Relaxed structures: amorphous Hf59Si30Al11 oxide

A learned potential made each cell by melting and quenching, and DFT then relaxed it at 0 K.

A cell of the glass, with its volume free (Al4Hf20O66Si10), relaxed in r2SCAN+rVV10:
100
Lattice="10.9453 0 0 0 10.9453 0 0 0 10.9453" pbc="T T T"
O 10.24 1.764 0.295
O 2.189 2.151 0.262
Hf 6.377 2.066 0.447
O 0.452 4.156 0.477
O 6.487 6.559 0.502
O 5.287 9.178 0.574
Si 0.682 2.579 0.669
O 7.104 3.852 0.842
O 3.329 10.794 0.933
Si 3.709 9.18 0.957
Hf 9.673 8.64 1.196
Hf 9.976 5.08 1.477
O 10.006 10.383 1.884
O 5.037 1.968 2.047
Si 7.046 6.757 1.978
O 7.542 1.426 2.247
Hf 3.086 1.68 2.215
O 7.99 8.106 2.225
O 3.479 8.243 2.229
O 0.783 2.153 2.28
O 10.514 7.075 2.258
Hf 9.57 1.294 2.431
O 9.385 3.453 2.543
O 8.073 5.672 2.664
O 0.423 5.039 3.207
O 6.027 7.074 3.239
Al 6.292 2.066 3.359
O 3.15 0.255 3.533
O 2.84 3.151 3.55
Al 4.412 7.771 3.599
O 6.123 3.846 3.655
Si 0.036 6.544 3.754
Hf 0.95 3.263 4.173
Hf 8.371 4.163 4.21
O 10.397 1.383 4.261
O 1.226 7.329 4.445
Hf 7.927 7.438 4.442
O 5.513 0.904 4.545
O 3.892 6.264 4.478
O 4.624 9.213 4.543
O 9.624 6.352 4.648
O 7.68 2.339 4.675
Si 4.213 10.757 4.658
O 8.709 9.125 4.857
Hf 5.254 4.764 5.16
O 9.973 3.602 5.325
O 7.18 5.473 5.317
Al 2.344 6.332 5.308
O 1.547 4.766 5.632
O 1.489 2.1 5.801
O 3.443 0.159 6.066
Hf 6.756 1.409 6.198
O 8.575 0.438 6.28
Hf 10.209 1.74 6.252
O 7.186 7.717 6.312
O 5.436 3.164 6.447
O 6.138 10.337 6.501
Si 2.302 1.068 6.75
Hf 8.169 9.456 6.768
O 5.313 5.848 6.943
O 2.59 6.577 6.996
O 0.898 0.207 7.133
Al 7.06 6.172 7.173
O 8.748 2.464 7.571
O 0.038 3.296 7.714
O 8.092 4.829 7.685
Hf 1.371 4.96 7.687
O 9.507 8.397 7.711
O 5.876 1.203 8.047
O 3.003 1.67 8.088
Si 9.486 4.047 8.106
Si 5.633 10.525 8.071
O 3.111 4.226 8.301
O 10.408 5.58 8.3
Hf 4.876 3.034 8.538
Hf 4.013 6.196 8.487
O 1.032 8.905 8.587
Si 0.434 10.439 8.574
O 9.841 0.02 8.669
O 6.893 9.695 8.7
O 4.254 10.308 8.845
O 7.445 6.793 8.925
Hf 9.481 7.221 9.247
O 4.906 7.737 9.154
O 5.331 4.868 9.403
O 2.023 6.487 9.378
O 6.848 2.9 9.462
Hf 8.901 1.625 9.57
O 9.208 3.694 9.705
O 1.209 0.203 9.77
Si 1.529 7.96 9.855
Hf 3.121 0.621 9.955
Hf 7.312 4.825 10.09
Hf 6.458 8.32 10.18
O 4.593 1.995 10.286
O 8.533 8.609 10.527
O 0.081 7.838 10.646
O 7.636 0.707 10.663
O 2.664 8.673 10.733
O 9.025 5.942 10.924

A cell of the glass, with its volume free (Al4Hf20O66Si10), relaxed in r2SCAN+rVV10:
100
Lattice="10.9348 0 0 0 10.9348 0 0 0 10.9348" pbc="T T T"
O 7.886 9.01 0.032
O 2.349 0.034 0.086
Hf 1.66 1.949 0.288
O 5.46 6.912 0.645
Hf 0.686 6.333 0.666
O 10.829 0.924 1.135
O 10.013 5.316 1.248
O 4.532 0.48 1.587
O 0.916 8.319 1.61
O 1.719 3.239 1.699
O 5.209 3.164 1.718
Si 7.752 9.298 1.662
O 6.142 9.446 1.779
O 2.182 5.997 2.068
O 3.546 8.977 2.06
O 8.495 10.654 2.123
Hf 4.154 6.937 2.183
O 9.337 2.859 2.346
Si 4.787 10.056 2.403
Si 9.671 4.412 2.536
O 8.193 8.019 2.568
Hf 9.745 1.014 3.005
O 4.249 5.044 3.079
Si 4.95 3.549 3.255
Hf 2.168 4.355 3.264
O 0.071 4.668 3.502
O 8.478 5.029 3.484
O 5.659 7.272 3.526
Hf 1.592 8.887 3.458
O 10.628 9.72 3.788
O 0.513 1.569 3.899
O 3.598 2.931 4.017
O 4.943 10.072 4.001
O 6.235 3.255 4.114
Hf 7.608 6.824 4.059
O 3.162 7.582 4.131
O 2.157 10.517 4.39
O 8.733 1.612 4.838
Si 1.261 0.758 5.088
O 1.847 5.169 5.134
O 9.36 7.15 5.125
Hf 4.869 8.428 5.08
O 0.928 7.788 5.153
Hf 7.831 3.506 5.299
Hf 10.671 5.587 5.357
O 6.962 5.411 5.473
O 6.914 8.126 5.633
Hf 10.267 8.941 5.661
Al 3.651 2.511 5.811
O 4.956 1.367 5.927
O 0.011 0.085 6.031
O 2.126 1.72 6.021
O 9.608 4.156 5.997
O 4.533 6.556 6.129
Hf 2.525 6.778 6.127
O 8.433 10.121 6.153
Al 9.298 0.768 6.278
O 3.282 8.704 6.45
O 4.156 3.863 6.784
Si 7.23 9.229 6.797
O 5.647 9.837 6.754
Hf 5.665 5.1 6.953
O 7.012 3.428 7.149
Si 5.418 0.561 7.179
O 0.507 6.154 7.196
O 10.106 8.656 7.624
O 9.36 1.733 7.703
O 6.88 0.802 7.765
O 0.958 3.687 7.87
O 2.634 5.975 8.234
O 4.203 0.363 8.283
O 7.442 8.738 8.309
Hf 3.849 9.27 8.261
Al 10.445 2.924 8.404
Si 1.148 5.19 8.367
O 6.515 5.975 8.573
Hf 7.601 2.297 8.942
O 4.508 7.421 8.935
O 2.08 9.19 8.9
O 9.131 3.96 8.955
Al 7.948 5.199 9.37
Hf 9.338 8.517 9.418
Si 3.429 6.424 9.642
O 0.149 1.913 9.809
O 5.876 1.744 10.032
O 0.901 5.19 9.961
O 8.36 6.784 9.953
Hf 6.359 7.731 10.021
O 5.141 9.55 9.978
O 6.941 3.966 10.137
O 10.474 10.199 10.141
O 4.001 5.067 10.24
O 8.6 1.223 10.331
O 10.929 7.69 10.262
O 3.434 2.316 10.423
Hf 4.464 0.435 10.543
Si 10.088 0.787 10.608
O 2.577 7.276 10.737
Hf 1.368 9.197 10.73
Hf 5.095 3.51 10.776

A cell of the glass, with its volume free (Al4Hf20O66Si10), relaxed in r2SCAN+rVV10:
100
Lattice="11.0808 0 0 0 11.0808 0 0 0 11.0808" pbc="T T T"
O 8.79 5.298 0.072
O 3.601 6.888 0.06
O 6.208 0.55 0.3
O 10.19 3.133 0.305
Hf 2.617 8.6 0.397
Hf 5.705 2.668 0.537
Hf 5.29 6.203 0.943
Hf 2.317 5.346 0.952
O 4.074 1.642 1.08
O 0.754 9.327 1.223
O 10.65 0.655 1.251
O 0.091 5.195 1.507
O 1.573 3.174 1.593
O 4.057 4.709 1.617
Hf 8.446 3.915 1.686
O 1.843 7.153 1.702
Hf 5.039 10.671 1.729
O 9.07 8.276 1.795
Hf 10.895 7.386 1.869
O 6.491 9.267 1.9
O 6.873 5.431 1.975
Si 0.602 10.757 2.011
Al 2.713 1.928 2.075
O 6.862 2.829 2.112
O 2.034 0.349 2.159
O 3.704 9.045 2.325
Si 0.269 3.792 2.361
Si 7.896 8.991 2.606
O 9.997 3.087 2.8
O 5.235 7.063 2.975
O 8.406 10.416 3.211
O 4.96 0.525 3.407
O 8.739 5.216 3.444
O 11.053 10.457 3.482
Si 4.111 8.122 3.629
O 3.108 2.576 3.723
O 1.014 4.364 3.744
O 10.883 6.859 3.731
Hf 6.907 6.021 3.855
O 7.68 7.955 3.995
Si 9.647 10.718 4.196
O 2.94 7.143 4.251
Al 4.615 1.8 4.483
Si 1.925 3.306 4.638
Al 10.086 5.562 4.557
O 5.642 3.151 4.782
O 4.63 8.966 4.922
O 9.38 0.991 5.019
O 0.931 2.163 5.093
O 5.202 5.704 5.335
Al 8.613 8.174 5.549
O 9.457 9.687 5.462
O 7.394 4.8 5.732
O 2.624 4.238 5.757
Hf 3.282 6.096 5.824
O 9.272 6.622 5.813
O 10.157 4.237 5.853
Si 5.873 4.259 5.898
O 6.312 0.016 6.018
O 3.993 1.241 6.044
Hf 10.398 2.223 6.256
Hf 4.474 10.24 6.542
Hf 8.004 10.848 6.75
O 7.655 8.737 6.888
O 2.695 9.511 7.005
Hf 8.897 5.168 7.22
O 8.691 1.606 7.348
O 5.232 3.903 7.313
O 2.759 6.973 7.48
O 0.39 8.242 7.476
O 0.444 1.301 7.578
Hf 4.144 2.256 7.834
Si 1.969 8.373 7.852
O 7.381 6.288 8.139
O 3.987 0.314 8.327
O 5.359 9.221 8.309
O 8.029 3.829 8.444
O 2.446 2.814 8.515
Si 0.928 2.305 8.75
O 10.887 3.514 8.662
O 10.064 6.057 8.654
O 7.224 10.979 8.685
Hf 7.052 8.144 8.783
Hf 7.841 1.856 9.19
Hf 10.59 7.935 9.23
O 5.62 1.976 9.342
O 8.831 8.713 9.397
O 1.779 8.564 9.527
Hf 5.341 10.888 9.63
Hf 7.265 5.098 9.895
O 9.347 1.002 10.09
O 0.859 1.568 10.209
O 1.606 4.862 10.312
Hf 10.724 4.885 10.292
O 6.474 7.013 10.465
O 5.53 4.568 10.708
O 7.597 3.102 10.815
O 10.958 6.968 10.896
Si 10.519 1.57 11.012
O 4.113 9.935 11.01

A cell of the glass, with its volume free (Al4Hf20O66Si10), relaxed in r2SCAN+rVV10:
100
Lattice="10.8497 0 0 0 10.8497 0 0 0 10.8497" pbc="T T T"
O 6.149 5.676 0.072
Hf 2.441 5.606 0.191
O 8.151 9.625 0.331
Hf 4 8.472 0.567
Hf 0.35 2.857 0.741
Al 7.811 5.486 0.701
Hf 3.657 0.894 0.906
O 1.881 1.637 0.985
O 2.383 9.557 1.163
O 10.068 0.988 1.343
O 8.39 7.026 1.279
O 6.018 0.403 1.433
O 7.112 3.898 1.445
O 4.283 2.928 1.497
Si 8.579 8.603 1.563
O 2.823 7.01 1.786
O 10.11 9.118 1.928
O 10.048 3.977 1.963
O 2.186 4.391 1.952
O 5.325 8.245 1.965
Hf 1.186 8.438 2.278
Si 3.438 3.622 2.7
O 0.505 6.478 2.697
O 7.687 9.108 2.832
O 3.913 0.507 2.852
Si 7.11 3.455 3.025
Hf 10.397 0.337 3.222
Si 6.221 8.5 3.245
O 7.836 2.032 3.325
Hf 5.923 0.803 3.469
O 1.213 10.139 3.511
O 5.641 2.961 3.582
O 4.029 4.892 3.565
Hf 10.105 5.112 3.57
Hf 2.338 6.069 3.594
O 7.736 4.785 3.74
O 0.791 1.778 3.825
O 2.987 2.732 3.993
O 6.437 7.108 4.017
O 2.06 7.95 4.128
O 5.536 9.669 4.121
O 9.132 6.748 4.213
Hf 2.595 0.613 4.374
O 1.026 4.889 4.558
Si 7.665 6.258 4.629
O 9.462 0.444 4.873
O 9.8 3.456 5.063
O 6.841 0.497 5.336
O 4.48 1.249 5.312
Hf 0.897 3.092 5.444
Hf 4.556 3.451 5.438
Hf 8.316 1.918 5.549
O 3.24 9.937 5.687
Al 2.158 8.543 5.794
O 5.052 5.442 5.888
O 6.688 3.29 5.996
O 1.73 1.246 6.15
O 7.529 6.056 6.181
Hf 5.257 10.253 6.18
O 2.686 3.94 6.292
O 3.029 7.094 6.33
O 0.662 9.122 6.529
O 5.36 8.273 6.555
Si 4.591 6.845 6.665
O 8.866 1.742 7.407
Hf 6.564 4.796 7.375
O 4.704 3.325 7.597
Si 1.561 1.457 7.744
O 0.798 2.919 7.664
O 8.76 4.513 7.834
O 5.476 0.237 8.038
O 5.049 6.196 8.123
Si 0.391 9.541 8.059
Hf 2.595 4.037 8.34
O 1.019 0.158 8.455
Al 4.709 1.753 8.456
O 2.914 1.86 8.552
O 1.874 5.884 8.693
O 10.151 6.691 8.657
O 7.416 6.458 8.839
Si 8.865 5.757 8.902
O 1.298 8.462 8.88
O 9.843 9.714 8.865
Hf 8.637 2.793 8.98
O 6.728 3.539 9.18
Si 0.79 6.977 9.231
Al 5.749 6.879 9.636
O 7.825 0.996 9.863
O 10.212 2.072 9.975
O 3.836 4.341 10.002
O 5.879 8.564 10.13
O 5.061 1.75 10.203
O 1.332 3.988 10.265
O 8.939 4.887 10.313
O 3.883 6.889 10.282
Hf 9.517 0.126 10.411
Hf 6.245 10.556 10.363
O 4.194 10.303 10.483
Hf 5.516 3.695 10.8
O 0.875 6.873 10.847

A cell of the glass, with its volume free (Al2Hf20O65Si11), relaxed in r2SCAN+rVV10:
98
Lattice="10.7105 0 0 0 10.7105 0 0 0 10.7105" pbc="T T T"
O 0.792 7.019 0.055
O 6.02 7.877 0.095
O 4.157 1.331 0.284
Hf 8.552 1.434 0.338
O 3.442 9.086 0.329
O 2.146 4.363 0.638
O 4.651 4.157 1.014
O 8.149 10.079 0.974
Hf 6.652 4.192 1.073
O 6.471 2.174 1.384
Si 5.112 1.297 1.577
Hf 4.755 8.64 1.76
O 8.343 4.976 1.985
O 10.396 10.367 1.986
O 5.544 10.513 1.968
O 8.946 2.137 2.273
O 0.824 2.21 2.263
Si 9.026 9.477 2.253
Hf 2.366 3.554 2.449
O 3.914 6.94 2.387
O 9.104 7.888 2.417
O 6.076 5.522 2.659
O 4.234 2.043 2.768
Hf 9.855 3.973 2.772
Si 0.627 0.677 2.863
O 6.379 8.172 2.996
O 2.078 10.676 2.978
O 0.962 4.844 3.135
Si 4.606 5.857 3.332
Hf 7.722 6.668 3.448
O 3.667 4.576 3.493
O 1.683 8.085 3.605
O 8.302 10.086 3.59
O 4.104 9.308 3.708
Si 2.497 9.439 3.971
Hf 8.665 1.28 4.239
O 9.535 5.82 4.159
O 10.664 0.798 4.33
O 6.625 1.026 4.325
Si 4.161 2.28 4.386
Hf 0.685 6.603 4.438
O 2.533 2.516 4.47
O 9.354 3.226 4.503
Hf 6.207 9.645 4.482
O 4.893 6.191 4.932
O 7.273 5.273 4.964
O 5.3 3.224 5.067
O 7.67 8.063 5.16
O 4.291 1.02 5.426
O 2.097 9.892 5.494
Al 5.801 4.75 5.821
O 10.706 7.94 5.847
Hf 8.861 4.494 5.985
O 2.096 6.421 5.96
Hf 2.245 1.241 6.133
O 4.966 8.586 6.058
O 0.114 5.126 6.229
O 8.355 1.502 6.264
Hf 6.284 1.704 6.35
O 6.513 10.382 6.443
Hf 3.937 7.044 6.668
Hf 8.846 7.965 6.745
O 6.947 3.845 6.972
O 0.541 0.863 7.109
O 2.71 2.873 7.132
O 4.414 4.99 7.057
Si 1.04 5.978 7.226
Hf 0.995 9.475 7.346
O 8.489 6.029 7.358
Al 5.862 9.115 7.497
O 9.656 9.724 7.482
O 2.87 0.124 7.774
O 9.32 3.323 7.783
Si 3.273 4.132 7.872
O 2.593 8.021 7.872
Hf 9.498 1.162 8.023
O 5.34 1.789 8.07
O 7.383 8.444 8.053
O 2.065 5.201 8.207
O 0.16 6.977 8.231
O 5.194 7.254 8.3
Hf 8.112 4.528 8.822
Hf 4.215 0.651 9.12
O 5.486 9.863 9.067
O 7.922 0.413 9.301
O 3.817 3.752 9.336
O 1.034 9.506 9.322
Si 5.426 6.713 9.808
Si 10.198 6.854 9.835
O 10.078 1.623 9.912
O 9.497 5.418 9.915
Hf 2.206 8.107 9.908
Hf 7.515 9.218 9.899
O 6.428 5.421 9.973
O 9.106 8.03 9.972
O 3.882 6.243 10.257
O 7.842 3.244 10.359
Si 3.557 4.638 10.665

A cell of the glass, with its volume free (Al4Hf20O66Si10), relaxed in r2SCAN+rVV10:
100
Lattice="10.8404 0 0 0 10.8404 0 0 0 10.8404" pbc="T T T"
O 2.967 4.787 0.04
O 5.007 1.093 0.241
O 7.02 2.861 0.424
Hf 4.168 6.381 0.351
Hf 5.601 9.924 0.433
O 6.082 5.276 0.48
O 7.19 8.701 0.679
O 9.542 10.052 0.698
O 2.864 10.423 0.687
O 0.608 1.012 0.865
O 2.294 7.152 0.865
O 4.51 8.296 0.971
Si 6.54 4.003 1.397
Si 2.022 0.677 1.584
Hf 0.362 6.501 1.656
Al 4.713 1.652 1.871
O 9.207 6.994 2.035
Hf 2.662 8.779 1.977
Al 7.923 8.197 2.196
O 2.998 1.784 2.31
O 5.392 3.218 2.322
O 0.636 8.416 2.27
O 5.197 10.835 2.444
O 4.356 5.951 2.464
Hf 10.271 10.148 2.486
O 7.517 4.455 2.598
O 10.48 4.914 2.706
O 1.624 10.545 2.828
O 6.866 7.144 3.1
O 8.624 9.416 3.198
O 10.143 1.073 3.318
O 1.874 6.177 3.401
O 4.196 8.633 3.526
Si 3.299 5.432 3.617
Hf 8.688 5.811 3.672
O 2.696 3.944 3.897
Al 5.286 7.13 3.864
Si 4.835 10.138 3.945
O 7.68 2.138 4.245
Hf 6.423 3.526 4.303
Hf 0.638 4.632 4.437
O 3.628 0.119 4.606
Hf 2.785 1.936 4.626
O 6.195 10.077 4.749
O 4.754 2.452 4.813
O 10.546 6.486 4.826
O 9.474 4.136 4.922
O 4.268 5.915 4.852
Hf 9.511 1.795 4.961
O 0.798 2.589 4.953
O 7.28 5.23 5.042
O 8.522 7.718 5.306
O 5.838 7.634 5.489
Al 7.14 8.812 5.538
O 8.728 0.135 5.8
Si 9.874 7.288 6.065
O 6.529 3.366 6.418
O 1.218 4.599 6.447
O 0.451 0.63 6.454
O 2.924 2.144 6.646
Hf 5.175 1.909 6.812
Hf 8.248 4.434 6.784
O 10.702 8.425 6.877
O 9.674 2.861 7.048
Hf 4.997 6.571 6.977
Hf 0.834 2.486 7.16
O 9.574 6.122 7.239
O 7.265 9.335 7.227
Si 8.03 10.753 7.215
O 3.69 5.132 7.346
O 3.906 8.187 7.343
O 4.524 0.081 7.399
O 6.832 5.952 7.514
O 7.085 1.18 7.626
Si 2.137 5.153 7.667
Hf 0.38 10.162 7.926
Si 3.871 9.58 8.049
O 1.537 6.468 8.329
O 2.383 10.178 8.431
O 9.195 10.608 8.376
O 5.016 2.38 8.749
O 1.835 3.83 8.655
O 7.805 4.053 8.888
O 0.627 1.322 8.988
Hf 10.535 6.971 8.97
O 5.141 6.624 9.365
Hf 3.818 0.986 9.477
Hf 7.038 5.881 9.476
O 8.442 7.311 9.547
O 10.662 8.86 9.493
O 4.596 9.759 9.53
Hf 7.472 2.018 9.569
Hf 8.609 9.383 10.041
O 7.123 10.827 10.101
O 9.271 1.824 10.271
Si 2.038 3.655 10.29
Si 0.002 1.866 10.432
O 2.706 2.202 10.512
O 10.746 6.065 10.646
O 0.508 3.392 10.765
